Relaxed structures from a DFT study of Ca on Ge's site in GeSi3 (P-4m2)

They can include metastable forms and reference structures, such as a clean host or a free molecule. Learned potentials proposed many of the starting structures, and made any amorphous part.

A periodic cell (CaGe23Si72, charge -1, atomic moments summing to 0.5 μB), relaxed in r2SCAN:
96
Lattice="7.7711 0 -10.9852 3.8855 11.6566 -5.4926 7.7711 3.8855 10.9852" pbc="T T T"
Si 9.709 5.836 -13.721
Si 9.762 9.679 -13.741
Si 9.698 7.771 -12.374
Si 9.721 11.618 -12.388
Si 13.599 11.611 -12.384
Ge 11.651 7.77 -10.981
Ge 11.656 11.661 -10.975
Ca 7.918 0.827 -10.512
Si 11.65 5.837 -9.568
Si 7.765 5.855 -9.581
Si 7.768 9.727 -9.602
Si 11.651 9.713 -9.577
Si 15.551 13.599 -9.577
Si 7.768 3.07 -8.761
Si 9.778 1.938 -8.168
Si 5.824 5.819 -8.235
Si 9.707 5.824 -8.232
Si 9.696 9.724 -8.243
Si 13.598 9.72 -8.236
Si 5.906 11.608 -7.04
Si 5.823 3.878 -6.883
Si 9.722 3.893 -6.861
Si 5.811 7.753 -6.885
Si 9.7 7.779 -6.908
Si 13.588 7.774 -6.9
Si 9.709 11.654 -6.883
Si 13.607 11.661 -6.891
Ge 3.895 0.019 -5.487
Ge 3.88 3.933 -5.47
Ge 7.765 3.885 -5.463
Ge 11.665 3.913 -5.451
Ge 3.888 7.82 -5.456
Ge 7.764 7.764 -5.49
Ge 11.637 7.784 -5.508
Ge 7.741 11.634 -5.49
Ge 11.661 11.658 -5.486
Ge 15.555 11.663 -5.49
Si 7.767 1.941 -4.067
Si 3.892 1.975 -4.108
Si 7.761 5.829 -4.065
Si 3.874 5.864 -4.074
Si 11.656 5.867 -4.086
Si 7.741 9.695 -4.069
Si 11.653 9.713 -4.088
Si 15.546 9.712 -4.095
Si 3.909 9.792 -4.11
Si 11.664 13.607 -4.092
Si 15.577 13.611 -4.093
Si 13.576 5.81 -2.759
Si 9.703 9.709 -2.751
Si 13.604 9.718 -2.751
Si 13.618 13.609 -2.762
Si 5.813 1.938 -2.734
Si 9.72 1.946 -2.741
Si 5.815 5.837 -2.725
Si 9.716 5.83 -2.739
Si 5.79 9.657 -2.729
Si 9.718 13.599 -2.746
Si 1.96 3.876 -1.416
Si 5.828 3.885 -1.398
Si 9.732 3.885 -1.393
Si 13.709 3.889 -1.425
Si 5.853 7.759 -1.358
Si 9.714 7.77 -1.394
Si 13.584 7.761 -1.43
Si 9.702 11.65 -1.409
Si 13.605 11.668 -1.416
Ge 3.886 3.893 0.01
Ge 7.777 3.893 0.001
Ge 11.722 3.876 -0.048
Ge 7.789 7.761 0.038
Ge 11.662 7.776 0.004
Ge 15.537 7.836 -0.05
Ge 7.765 11.657 0.006
Ge 11.655 11.651 -0.021
Ge 15.536 11.677 0.002
Si 3.888 1.937 1.397
Si 7.784 5.819 1.429
Si 11.654 5.809 1.376
Si 7.781 9.718 1.419
Si 11.657 9.722 1.406
Si 11.636 13.585 1.383
Si 13.589 13.541 2.703
Si 5.826 5.822 2.753
Si 9.733 5.824 2.755
Si 13.539 5.807 2.786
Si 9.723 9.726 2.761
Si 9.711 13.615 2.751
Si 5.818 3.884 4.102
Si 9.728 3.883 4.093
Si 9.721 7.777 4.094
Si 9.734 11.673 4.099
Ge 7.776 3.881 5.485
Ge 7.767 7.772 5.48
Si 7.751 5.832 6.881
Si 9.713 5.826 8.205

A periodic cell (CaGe11Si36, charge -2), relaxed in r2SCAN:
48
Lattice="-3.8855 -7.7711 -5.4926 3.8855 -7.7711 5.4926 -7.7711 3.8855 5.4926" pbc="T T T"
Si -1.955 -5.805 -2.75
Si -5.741 -5.715 -2.707
Si -1.879 -11.627 -1.405
Si -5.794 -7.654 -1.374
Si -1.887 -7.725 -1.391
Si -1.964 -3.855 -1.431
Si -5.841 -3.803 -1.361
Ge 0.021 -11.819 0.032
Ge -3.815 -11.621 0.007
Ge -7.745 -7.739 0.011
Ge -3.83 -7.739 0.025
Ge -7.822 -3.839 -0.007
Ge -3.87 -3.85 0.035
Ca -0.733 -0.754 -0.023
Si 0.013 -13.808 1.38
Si 0.034 -9.813 1.362
Si -3.831 -9.69 1.428
Si -7.743 -5.78 1.395
Si -3.828 -5.804 1.435
Si 0.064 -5.775 1.354
Si -7.775 -1.912 1.412
Si -3.868 -1.914 1.439
Si 0.015 -2.889 2.087
Si -5.776 -9.713 2.769
Si -1.867 -9.671 2.768
Si -9.637 -5.788 2.794
Si -5.799 -5.805 2.762
Si -1.847 -5.768 2.754
Si -5.822 -1.91 2.761
Si -1.963 -1.847 2.828
Si 0.993 -7.713 3.356
Si -5.769 0.074 4.029
Si -5.821 -7.766 4.101
Si -1.867 -7.716 4.089
Si -5.787 -3.861 4.095
Si -1.878 -3.828 4.095
Si -5.968 -11.619 4.151
Ge -7.749 0.027 5.372
Ge -3.858 -7.751 5.474
Ge -7.712 -3.92 5.52
Ge -3.839 -3.882 5.511
Ge 0.022 -7.721 5.574
Si -3.838 -5.83 6.899
Si 0.078 -5.759 6.938
Si -3.824 -1.922 6.888
Si -5.811 -5.859 8.184
Si -1.871 -5.732 8.227
Si -5.777 -1.821 8.171

A periodic cell (CaGe11Si36, charge -2), relaxed in r2SCAN:
48
Lattice="-3.8855 -7.7711 -5.4926 3.8855 -7.7711 5.4926 -7.7711 3.8855 5.4926" pbc="T T T"
Ca -3.854 -7.777 -4.529
Si -5.899 -5.872 -2.771
Si -2.035 -11.651 -1.554
Si -5.777 -3.901 -1.502
Si -1.985 -3.861 -1.515
Si -5.852 -7.798 -1.432
Si -1.911 -7.744 -1.444
Ge -3.877 -7.784 -0.055
Ge -7.733 -3.862 -0.127
Ge -3.873 -3.908 -0.048
Si -3.892 -9.734 1.346
Si 0.013 -9.747 1.263
Si -7.719 -5.783 1.307
Si 0.018 -5.779 1.281
Si -7.734 -1.956 1.31
Si -3.888 -1.927 1.306
Si -3.873 -5.84 1.354
Si 0.018 -12.656 2.028
Si 0.067 -2.885 2.055
Si -1.915 -9.738 2.643
Si -5.814 -9.756 2.718
Si 1.901 -9.671 2.692
Si -9.585 -5.773 2.727
Si -5.811 -5.828 2.696
Si -1.915 -5.835 2.663
Si -2.002 -1.97 2.736
Si -9.609 -1.936 2.719
Si -5.805 -1.923 2.674
Si -5.84 -7.791 4.012
Si -1.962 -7.789 3.997
Si -5.811 -3.871 4.014
Si -1.974 -3.913 4.047
Si -5.818 0.035 4.004
Si -5.932 -11.648 4.133
Si 2.065 -7.775 4.122
Ge -7.829 -7.821 5.34
Ge -3.904 -7.761 5.434
Ge -0.002 -7.773 5.362
Ge -7.736 -3.871 5.431
Ge -0.015 -3.891 5.434
Ge -7.791 0.077 5.361
Ge -3.902 -3.912 5.474
Ge -3.919 -0.009 5.472
Si -0.032 -5.849 6.81
Si -3.905 -5.843 6.878
Si -3.891 -1.959 6.871
Si -1.932 -5.773 8.203
Si -5.854 -1.989 8.189

A periodic cell (CaGe11Si36), relaxed in r2SCAN:
48
Lattice="-3.8855 -7.7711 -5.4926 3.8855 -7.7711 5.4926 -7.7711 3.8855 5.4926" pbc="T T T"
Si -1.977 -9.744 -2.707
Si -5.945 -5.832 -2.652
Si -1.916 -5.791 -2.665
Si -1.974 -11.742 -1.419
Si -5.85 -7.792 -1.356
Si -1.912 -7.779 -1.404
Si -5.87 -3.867 -1.332
Si -1.945 -3.833 -1.35
Ge -0.049 -11.789 0
Ge 0.006 -7.798 0.009
Ge -3.855 -7.749 -0.031
Ge -3.893 -3.889 0.034
Ge -0.01 -3.78 0.04
Ge -7.784 -3.905 0.097
Si -3.846 -9.711 1.345
Si -0.014 -9.79 1.392
Si -7.821 -5.878 1.45
Si -3.897 -5.848 1.41
Si -0.023 -5.816 1.395
Si -7.8 -1.925 1.428
Si -3.892 -1.939 1.41
Si -0.014 -1.808 1.453
Si -0.066 -13.534 1.702
Si -5.793 -9.687 2.631
Si -1.946 -9.735 2.749
Si 1.911 -9.739 2.704
Si 1.887 -5.909 2.736
Si -1.952 -5.848 2.748
Si -5.857 -5.873 2.757
Si -5.843 -1.962 2.76
Si -1.952 -1.933 2.758
Si -4.735 -11.717 3.294
Si 2.01 -7.852 4.057
Si -5.844 -7.836 4.103
Si -1.903 -7.798 4.078
Si -5.838 -3.921 4.081
Si -1.945 -3.901 4.081
Si -5.855 -0.031 4.115
Ca -7.003 -11.276 4.953
Ge 0.073 -7.826 5.429
Ge -3.869 -7.807 5.458
Ge -3.887 -3.923 5.476
Ge -0.009 -3.917 5.484
Ge -3.913 -0.028 5.522
Si -3.916 -5.876 6.865
Si -0.015 -5.89 6.858
Si -3.932 -1.993 6.891
Si -1.961 -5.935 8.183

A periodic cell (CaGe11Si36), relaxed in r2SCAN:
48
Lattice="-3.8855 -7.7711 -5.4926 3.8855 -7.7711 5.4926 -7.7711 3.8855 5.4926" pbc="T T T"
Ca -3.763 -7.429 -4.549
Si -5.88 -5.822 -2.69
Si -1.962 -11.733 -1.398
Si -5.788 -7.815 -1.4
Si -1.926 -7.81 -1.399
Si -1.899 -3.878 -1.361
Si -5.84 -3.889 -1.347
Ge -3.852 -7.816 0.005
Ge -7.817 -3.914 -0.01
Ge -3.856 -3.922 0.01
Si -3.867 -9.754 1.401
Si -7.755 -5.869 1.382
Si -3.861 -5.867 1.394
Si 0.041 -5.918 1.42
Si -7.761 -1.97 1.38
Si -3.881 -1.971 1.377
Si 0.039 -9.848 1.454
Si 0.011 -2.405 1.596
Si 0.014 -12.596 2.073
Si -5.793 -9.802 2.736
Si -5.808 -5.873 2.723
Si -1.922 -5.858 2.74
Si -5.818 -1.992 2.724
Si -1.937 -9.754 2.756
Si -9.671 -5.898 2.773
Si -1.963 -2.003 2.761
Si -9.622 -1.911 2.815
Si -5.774 -7.833 4.031
Si -5.776 -0.046 4.044
Si -5.933 -11.691 4.135
Si -1.927 -7.804 4.087
Si -5.808 -3.936 4.074
Si -1.941 -3.943 4.123
Si 2.127 -7.804 4.224
Ge -7.734 -7.872 5.365
Ge 0.043 -7.803 5.437
Ge -7.707 -0.126 5.435
Ge -3.877 -7.798 5.483
Ge -7.727 -3.973 5.505
Ge -3.887 -3.94 5.512
Ge 0.008 -3.925 5.509
Ge -3.871 -0.056 5.491
Si -3.872 -5.885 6.911
Si -0.012 -5.885 6.882
Si -3.868 -1.995 6.906
Si -5.779 -5.817 8.293
Si -1.928 -5.832 8.256
Si -5.805 -2.03 8.268

A periodic cell (CaGe11Si36, charge -1, atomic moments summing to 0.4 μB), relaxed in r2SCAN:
48
Lattice="-3.8855 -7.7711 -5.4926 3.8855 -7.7711 5.4926 -7.7711 3.8855 5.4926" pbc="T T T"
Ca -3.795 -7.112 -4.804
Si -1.946 -9.764 -2.734
Si -5.916 -5.862 -2.719
Si -1.979 -11.718 -1.43
Si -5.852 -7.824 -1.416
Si -1.955 -7.798 -1.417
Si -5.842 -3.9 -1.408
Si -1.95 -3.86 -1.395
Ge -3.898 -7.791 -0.025
Ge -7.818 -3.906 -0.043
Ge -3.898 -3.907 0.007
Si -0.001 -9.751 1.376
Si -3.902 -9.735 1.364
Si -7.8 -5.85 1.37
Si -3.908 -5.856 1.386
Si -0.008 -5.836 1.372
Si -7.808 -1.964 1.36
Si -3.915 -1.946 1.369
Si -0.013 -2.112 1.476
Si -0.038 -12.468 2.209
Si -5.827 -9.788 2.707
Si -1.96 -9.748 2.711
Si 1.932 -9.702 2.74
Si -5.857 -5.865 2.715
Si -1.959 -5.86 2.719
Si 1.91 -5.896 2.739
Si -5.86 -1.972 2.706
Si -1.982 -1.998 2.742
Si -9.673 -1.921 2.799
Si -5.838 -7.83 4.023
Si -5.853 -3.916 4.048
Si -5.845 -0.026 4.039
Si -5.905 -11.71 4.064
Si -1.97 -7.81 4.059
Si 2.053 -7.808 4.137
Si -1.978 -3.937 4.084
Ge -7.783 -7.8 5.407
Ge 0.006 -7.802 5.403
Ge -3.922 -7.793 5.458
Ge -7.776 -3.891 5.477
Ge -3.923 -3.922 5.479
Ge -0.022 -3.911 5.472
Ge -7.771 -0.01 5.458
Ge -3.927 -0.038 5.478
Si -0.035 -5.88 6.836
Si -3.915 -5.869 6.873
Si -3.914 -1.979 6.884
Si -1.952 -5.846 8.202

A periodic cell (CaGe11Si36, charge -1, atomic moments summing to 0.4 μB), relaxed in r2SCAN:
48
Lattice="-3.8855 -7.7711 -5.4926 3.8855 -7.7711 5.4926 -7.7711 3.8855 5.4926" pbc="T T T"
Si -1.968 -9.772 -2.757
Si -5.901 -5.955 -2.782
Si -1.948 -11.717 -1.461
Si -1.921 -7.803 -1.453
Si -5.751 -3.96 -1.522
Si -5.837 -7.878 -1.448
Si -1.904 -3.838 -1.386
Ge -3.873 -7.78 -0.064
Ge -7.751 -3.918 -0.055
Ge -3.871 -3.909 -0.008
Si -3.875 -9.731 1.313
Si 0.015 -9.674 1.329
Si -0.002 -5.756 1.321
Si -7.786 -1.962 1.338
Si -7.808 -5.863 1.364
Si -3.896 -5.86 1.373
Si -3.874 -1.948 1.355
Si 0.01 -1.843 1.407
Si -0.042 -12.568 2.162
Si -5.829 -9.746 2.639
Si -1.937 -9.76 2.67
Si -5.854 -5.865 2.693
Si -1.938 -5.882 2.691
Si 1.903 -5.892 2.694
Si -5.832 -1.966 2.689
Si -1.922 -2.037 2.711
Si -9.649 -1.907 2.802
Si -5.628 -11.738 3.829
Si -5.827 -7.823 4.013
Si -1.925 -7.834 4.024
Si 2.098 -7.801 4.033
Si -1.973 -3.961 4.046
Si -5.832 -3.913 4.017
Si -5.848 -0.027 4.041
Ge 0.083 -7.841 5.345
Ge -3.882 -7.805 5.417
Ge -7.774 -7.737 5.423
Ge -0.01 -3.924 5.436
Ge -7.756 -3.825 5.447
Ge -3.903 -0.029 5.444
Ge -3.906 -3.934 5.452
Ge -7.746 0.128 5.505
Ca -7.488 -10.87 5.871
Si -3.92 -5.879 6.836
Si -0.003 -5.918 6.761
Si -3.926 -1.975 6.836
Si -1.929 -5.917 8.116
Si -5.841 -5.827 8.197

A periodic cell (CaGe23Si72, charge -1, atomic moments summing to 0.4 μB), relaxed in r2SCAN:
96
Lattice="7.7711 0 -10.9852 3.8855 11.6566 -5.4926 7.7711 3.8855 10.9852" pbc="T T T"
Si 9.775 9.68 -13.762
Si 9.725 7.773 -12.398
Si 9.719 11.61 -12.395
Si 13.606 11.624 -12.386
Ge 7.788 7.807 -11.011
Ge 11.662 7.765 -10.986
Ge 11.658 11.661 -10.985
Ca 8.022 0.826 -10.582
Si 11.655 5.838 -9.569
Si 7.776 5.875 -9.599
Si 7.788 9.731 -9.608
Si 11.664 9.716 -9.584
Si 15.566 13.603 -9.569
Si 7.75 3.032 -8.789
Si 9.713 9.72 -8.25
Si 9.78 1.953 -8.167
Si 9.711 5.826 -8.24
Si 13.608 9.717 -8.239
Si 13.612 13.598 -8.239
Si 6.003 11.602 -7.085
Si 5.855 3.867 -6.915
Si 9.743 3.905 -6.853
Si 5.816 7.747 -6.89
Si 9.707 7.781 -6.909
Si 13.602 7.775 -6.898
Si 9.732 11.657 -6.892
Si 13.62 11.662 -6.893
Ge 3.89 0.014 -5.493
Ge 3.91 3.929 -5.479
Ge 7.78 3.881 -5.473
Ge 11.681 3.909 -5.451
Ge 3.896 7.821 -5.455
Ge 7.768 7.765 -5.5
Ge 11.647 7.787 -5.513
Ge 7.781 11.635 -5.487
Ge 11.676 11.664 -5.492
Ge 15.564 11.665 -5.491
Si 7.776 1.942 -4.071
Si 3.905 1.97 -4.109
Si 7.769 5.834 -4.076
Si 3.891 5.866 -4.078
Si 11.659 5.872 -4.091
Si 7.753 9.696 -4.071
Si 11.658 9.723 -4.094
Si 15.549 9.719 -4.092
Si 3.929 9.81 -4.12
Si 11.667 13.615 -4.092
Si 15.579 13.62 -4.096
Si 1.954 5.836 -2.755
Si 13.573 5.802 -2.758
Si 9.712 9.708 -2.754
Si 13.604 9.716 -2.754
Si 13.622 13.605 -2.765
Si 5.825 1.94 -2.738
Si 5.828 5.832 -2.733
Si 9.719 5.829 -2.747
Si 5.804 9.663 -2.73
Si 1.96 3.882 -1.426
Si 5.831 3.888 -1.398
Si 9.725 3.886 -1.401
Si 13.714 3.903 -1.391
Si 5.858 7.76 -1.367
Si 9.718 7.771 -1.398
Si 13.584 7.762 -1.432
Si 9.706 11.654 -1.413
Si 13.608 11.67 -1.416
Ge 11.709 3.875 -0.06
Ge 15.538 7.847 -0.055
Ge 3.886 3.894 0
Ge 7.78 3.894 -0.005
Ge 7.793 7.767 0.028
Ge 11.664 7.775 0.001
Ge 7.773 11.66 0.004
Ge 11.657 11.654 -0.023
Si 3.891 1.947 1.394
Si 7.787 5.829 1.422
Si 11.65 5.806 1.37
Si 7.789 9.723 1.418
Si 11.66 9.727 1.402
Si 11.64 13.593 1.389
Si 5.833 1.942 2.74
Si 5.835 5.822 2.749
Si 13.605 9.707 2.732
Si 13.608 13.527 2.685
Si 9.732 5.829 2.751
Si 13.537 5.78 2.766
Si 9.728 9.728 2.761
Si 9.721 13.628 2.764
Si 5.828 3.886 4.098
Si 9.725 3.887 4.088
Si 9.735 7.782 4.097
Si 9.743 11.679 4.1
Ge 7.781 3.883 5.485
Ge 7.779 7.775 5.482
Si 7.75 5.836 6.884
Si 9.718 5.829 8.192

A periodic cell (CaGe11Si36, charge -1, atomic moments summing to 0.4 μB), relaxed in r2SCAN:
48
Lattice="-3.8855 -7.7711 -5.4926 3.8855 -7.7711 5.4926 -7.7711 3.8855 5.4926" pbc="T T T"
Ca -3.82 -7.76 -4.587
Si -5.894 -5.808 -2.743
Si -1.988 -11.65 -1.485
Si -5.817 -7.755 -1.416
Si -1.909 -7.726 -1.422
Si -5.79 -3.856 -1.435
Si -1.926 -3.813 -1.435
Ge -7.755 -3.836 -0.074
Ge -3.889 -11.628 -0.031
Ge -3.857 -7.748 -0.025
Ge -3.851 -3.864 -0.024
Si 0.032 -9.729 1.327
Si -7.727 -5.777 1.335
Si 0.034 -5.767 1.336
Si -7.742 -1.911 1.345
Si -3.881 -1.896 1.329
Si -3.873 -9.695 1.369
Si -3.859 -5.801 1.373
Si 0.016 -12.775 1.916
Si 0.043 -2.746 1.954
Si -5.802 -9.735 2.724
Si -1.909 -9.706 2.686
Si 1.933 -9.646 2.733
Si 1.935 -5.855 2.734
Si -5.804 -5.804 2.711
Si -1.91 -5.803 2.705
Si -5.801 -1.912 2.701
Si -9.601 -5.789 2.763
Si -9.614 -1.876 2.774
Si -1.996 -1.943 2.764
Si -5.815 -7.769 4.023
Si -1.951 -7.76 4.035
Si -5.802 -3.857 4.047
Si -5.78 0.054 4.006
Si -5.897 -11.624 4.124
Si 2.074 -7.751 4.146
Si -1.973 -3.883 4.089
Ge -7.788 -7.773 5.357
Ge 0.022 -7.747 5.378
Ge -7.73 0.054 5.376
Ge -3.896 -7.732 5.454
Ge -7.725 -3.858 5.471
Ge -3.898 -3.885 5.511
Ge -3.889 0.01 5.48
Si -0.018 -5.824 6.818
Si -3.89 -5.824 6.899
Si -3.885 -1.929 6.894
Si -1.913 -5.746 8.213

A periodic cell (CaGe23Si72, charge +1, atomic moments summing to 0.5 μB), relaxed in r2SCAN:
96
Lattice="7.7711 0 -10.9852 3.8855 11.6566 -5.4926 7.7711 3.8855 10.9852" pbc="T T T"
Ca 11.674 11.772 -15.488
Si 9.725 11.668 -12.367
Si 13.581 11.656 -12.368
Si 9.697 7.745 -12.341
Ge 11.653 7.769 -10.97
Ge 11.652 11.659 -10.957
Si 7.779 5.804 -9.587
Si 11.661 5.831 -9.568
Si 7.767 9.736 -9.564
Si 11.65 9.712 -9.566
Si 15.548 13.603 -9.568
Si 7.775 2.789 -9.084
Si 9.778 1.983 -8.183
Si 9.716 5.822 -8.236
Si 9.704 9.714 -8.231
Si 13.595 9.712 -8.235
Si 13.607 13.592 -8.23
Si 5.868 7.773 -6.938
Si 9.719 7.77 -6.889
Si 13.594 7.773 -6.894
Si 5.682 11.648 -6.89
Si 9.68 11.657 -6.888
Si 13.583 11.654 -6.888
Si 5.786 3.916 -6.821
Si 9.73 3.918 -6.84
Ge 7.761 3.885 -5.473
Ge 11.674 3.895 -5.45
Ge 7.775 7.757 -5.494
Ge 11.661 7.767 -5.484
Ge 15.53 11.646 -5.491
Ge 7.687 11.655 -5.52
Ge 11.63 11.662 -5.494
Si 3.873 1.921 -4.063
Si 7.769 1.953 -4.063
Si 3.884 5.819 -4.077
Si 7.779 5.831 -4.074
Si 11.667 5.838 -4.067
Si 7.772 9.715 -4.11
Si 11.645 9.724 -4.098
Si 15.538 9.71 -4.09
Si 11.652 13.604 -4.089
Si 15.528 13.608 -4.115
Si 3.869 9.065 -3.713
Si 9.707 9.709 -2.75
Si 13.589 9.715 -2.761
Si 17.486 9.729 -2.758
Si 13.597 13.597 -2.755
Si 5.818 1.936 -2.737
Si 5.832 5.821 -2.745
Si 9.723 5.829 -2.737
Si 13.613 5.795 -2.742
Si 5.877 9.672 -2.698
Si 9.712 13.597 -2.747
Si 17.416 13.584 -2.706
Si 1.992 3.876 -1.452
Si 5.84 3.882 -1.393
Si 9.739 3.887 -1.401
Si 13.758 3.877 -1.385
Si 5.844 7.732 -1.352
Si 9.708 7.773 -1.397
Si 13.56 7.765 -1.442
Si 9.713 11.653 -1.411
Si 13.598 11.658 -1.412
Ge 15.552 7.838 -0.143
Ge 3.894 3.894 0
Ge 7.793 3.886 0.002
Ge 11.736 3.887 -0.036
Ge 7.791 7.755 0.032
Ge 11.655 7.78 -0.002
Ge 7.782 11.655 0
Ge 11.657 11.65 -0.014
Ge 15.519 11.68 0.023
Si 3.893 1.94 1.389
Si 7.779 5.818 1.424
Si 11.652 5.83 1.383
Si 7.765 9.711 1.407
Si 11.654 9.721 1.402
Si 11.651 13.592 1.384
Si 9.711 9.709 2.738
Si 13.596 9.687 2.741
Si 9.727 13.614 2.744
Si 13.581 13.622 2.735
Si 5.832 5.82 2.756
Si 9.727 5.818 2.755
Si 13.54 5.878 2.8
Si 5.819 3.883 4.098
Si 9.715 3.879 4.087
Si 9.71 7.773 4.088
Si 9.674 11.66 4.062
Ge 11.658 11.56 5.379
Ge 7.77 3.884 5.485
Ge 11.642 3.883 5.495
Ge 7.767 7.772 5.479
Ge 11.615 7.754 5.537
Si 7.764 5.838 6.879
Si 9.691 5.793 8.23

A periodic cell (CaGe11Si36, charge +1, atomic moments summing to 0.4 μB), relaxed in r2SCAN:
48
Lattice="-3.8855 -7.7711 -5.4926 3.8855 -7.7711 5.4926 -7.7711 3.8855 5.4926" pbc="T T T"
Si -5.759 -5.839 -2.729
Si -1.909 -11.694 -1.417
Si -5.77 -7.774 -1.386
Si -1.881 -7.777 -1.403
Si -5.763 -3.882 -1.396
Si -1.905 -3.866 -1.411
Ge -3.834 -11.656 -0.013
Ge -7.716 -7.759 -0.011
Ge -3.816 -7.765 -0.007
Ge -7.706 -3.887 0.007
Ge -3.826 -3.878 0
Si 0.038 -9.751 1.376
Si -3.811 -9.715 1.38
Si -7.7 -5.835 1.396
Si -3.824 -5.828 1.394
Si 0.035 -5.808 1.369
Si -7.701 -1.933 1.394
Si -3.812 -1.944 1.405
Si 0.093 -13.642 1.481
Si 0.088 -1.944 1.501
Si -5.753 -9.711 2.716
Si -1.888 -9.726 2.746
Si -5.765 -5.834 2.733
Si -1.887 -5.829 2.743
Si -5.763 -1.929 2.726
Si -9.617 -5.838 2.759
Si -9.618 -1.948 2.758
Si -1.88 -1.942 2.766
Si 0.812 -7.777 3.181
Si -5.685 -11.655 4.031
Si -5.76 -3.88 4.047
Si -5.783 -7.782 4.067
Si -1.916 -7.779 4.092
Si -1.888 -3.903 4.092
Si -5.757 0.015 4.061
Ca 3.151 -7.808 4.828
Ge -7.73 -7.891 5.442
Ge -7.695 -3.885 5.439
Ge -7.712 0.107 5.431
Ge -3.862 -7.785 5.471
Ge 0.017 -7.773 5.504
Ge -3.837 -3.887 5.467
Si -3.811 -5.838 6.85
Si 0.086 -5.815 6.888
Si -3.811 -1.943 6.856
Si -5.775 -5.905 8.128
Si -5.781 -1.867 8.119
Si -1.867 -5.827 8.199

A periodic cell (CaGe11Si36, charge +1, net moment 1 μB), relaxed in HSE06:
48
Lattice="-3.8855 -7.7711 -5.4926 3.8855 -7.7711 5.4926 -7.7711 3.8855 5.4926" pbc="T T T"
Si -1.935 -9.699 -2.661
Si -5.879 -5.813 -2.74
Si -1.994 -5.778 -2.744
Si -1.981 -11.687 -1.383
Si -5.853 -7.725 -1.372
Si -1.952 -7.709 -1.401
Si -5.818 -3.865 -1.4
Si -2.003 -3.829 -1.395
Ca -10.877 -4.454 -0.078
Ge -0.043 -11.703 0.013
Ge -0.027 -7.781 0.018
Ge -3.884 -7.724 -0.018
Ge -3.901 -3.87 0.033
Ge -0.054 -3.887 -0.02
Ge -7.729 -3.838 0.045
Si -0.063 -13.617 1.436
Si -3.904 -9.661 1.378
Si -0.025 -9.738 1.415
Si -7.821 -5.827 1.402
Si -3.93 -5.812 1.41
Si -0.032 -5.835 1.428
Si -7.828 -1.867 1.406
Si -3.94 -1.903 1.373
Si -0.107 -2.44 1.866
Si -1.974 -9.691 2.749
Si -5.878 -9.566 2.674
Si -5.876 -1.894 2.74
Si 1.894 -9.657 2.774
Si 1.892 -5.852 2.779
Si -5.876 -5.774 2.761
Si -1.987 -5.803 2.754
Si -2.113 -1.926 2.857
Si -5.051 -11.574 3.458
Si -5.872 -7.712 4.111
Si -1.93 -7.749 4.085
Si -2.023 -3.895 4.144
Si -5.873 -3.832 4.094
Si -5.85 0.046 4.102
Si 2.105 -7.746 4.17
Ge 0.068 -7.774 5.419
Ge -3.893 -7.737 5.463
Ge -3.957 -3.882 5.531
Ge -0.047 -3.862 5.504
Ge -3.916 0.011 5.504
Si -0.004 -5.848 6.839
Si -3.967 -5.828 6.897
Si -3.968 -1.929 6.896
Si -1.964 -5.854 8.144

A periodic cell (CaGe11Si36), relaxed in HSE06:
48
Lattice="-3.8855 -7.7711 -5.4926 3.8855 -7.7711 5.4926 -7.7711 3.8855 5.4926" pbc="T T T"
Si -5.876 -5.829 -2.73
Si -2 -5.767 -2.713
Si -1.951 -9.707 -2.649
Si -1.989 -11.72 -1.392
Si -1.951 -7.714 -1.391
Si -5.862 -3.877 -1.382
Si -2.001 -3.815 -1.387
Si -5.863 -7.737 -1.348
Ca -10.827 -4.294 -0.412
Ge -0.064 -11.785 0.029
Ge -3.884 -7.766 -0.004
Ge -0.031 -7.776 0.022
Ge -3.918 -3.894 0.026
Ge -0.066 -3.796 0.004
Ge -7.767 -3.865 0.07
Si -0.05 -9.78 1.385
Si -3.934 -9.724 1.416
Si -7.834 -5.838 1.435
Si -3.94 -5.84 1.407
Si -0.053 -5.802 1.415
Si -7.841 -1.897 1.429
Si -3.94 -1.934 1.387
Si -0.051 -13.755 1.472
Si -0.103 -2.116 1.734
Si -1.979 -9.71 2.75
Si 1.878 -9.677 2.716
Si -5.905 -9.627 2.719
Si 1.865 -5.869 2.746
Si -5.882 -5.807 2.773
Si -1.998 -5.828 2.753
Si -5.882 -1.904 2.751
Si -2.097 -1.936 2.863
Si -4.777 -11.608 3.292
Si -5.888 -7.751 4.122
Si -1.923 -7.781 4.082
Si 2.081 -7.789 4.086
Si -5.876 -3.853 4.094
Si -2.006 -3.918 4.139
Si -5.866 0.046 4.109
Ge 0.088 -7.829 5.396
Ge -3.893 -7.782 5.457
Ge -3.949 -3.897 5.521
Ge -0.041 -3.908 5.506
Ge -3.932 0.007 5.517
Si 0.021 -5.915 6.815
Si -3.945 -5.862 6.88
Si -3.971 -1.943 6.897
Si -1.924 -5.882 8.113

A periodic cell (CaGe11Si36, charge -1, net moment 1 μB), relaxed in HSE06:
48
Lattice="-3.8855 -7.7711 -5.4926 3.8855 -7.7711 5.4926 -7.7711 3.8855 5.4926" pbc="T T T"
Si -1.973 -9.806 -2.717
Si -5.881 -5.911 -2.732
Si -1.944 -11.749 -1.425
Si -5.84 -7.861 -1.425
Si -1.931 -7.831 -1.422
Si -5.843 -3.943 -1.429
Si -1.951 -3.865 -1.375
Ge -3.883 -7.788 -0.032
Ge -7.831 -3.924 -0.001
Ge -3.911 -3.916 0.023
Ge -0.012 -3.779 0.031
Ca 0.185 -14.732 0.494
Si -3.872 -9.742 1.347
Si 0.009 -9.698 1.346
Si -0.013 -5.772 1.34
Si -7.823 -5.882 1.393
Si -3.898 -5.865 1.398
Si -7.798 -1.963 1.368
Si -3.867 -1.952 1.385
Si 0.018 -1.861 1.423
Si -0.006 -12.484 2.24
Si -1.934 -9.773 2.707
Si -5.835 -9.746 2.654
Si -5.857 -5.865 2.713
Si -1.937 -5.882 2.722
Si 1.9 -5.905 2.706
Si -5.835 -1.97 2.703
Si -1.917 -2.034 2.739
Si -9.65 -1.943 2.827
Si -5.757 -11.735 3.893
Si -5.827 -7.824 4.031
Si 2.118 -7.82 4.034
Si -5.842 -3.915 4.043
Si -1.91 -7.837 4.054
Si -1.968 -3.958 4.078
Si -5.874 -0.038 4.069
Ge -7.764 -7.759 5.444
Ge -3.879 -7.813 5.434
Ge 0.102 -7.836 5.388
Ge -3.911 -3.938 5.469
Ge -0.005 -3.932 5.468
Ge -7.767 -3.843 5.472
Ge -3.917 -0.036 5.457
Si -3.925 -5.886 6.847
Si 0.014 -5.906 6.812
Si -3.931 -1.979 6.848
Si -1.941 -5.929 8.141
Si -5.848 -5.853 8.206
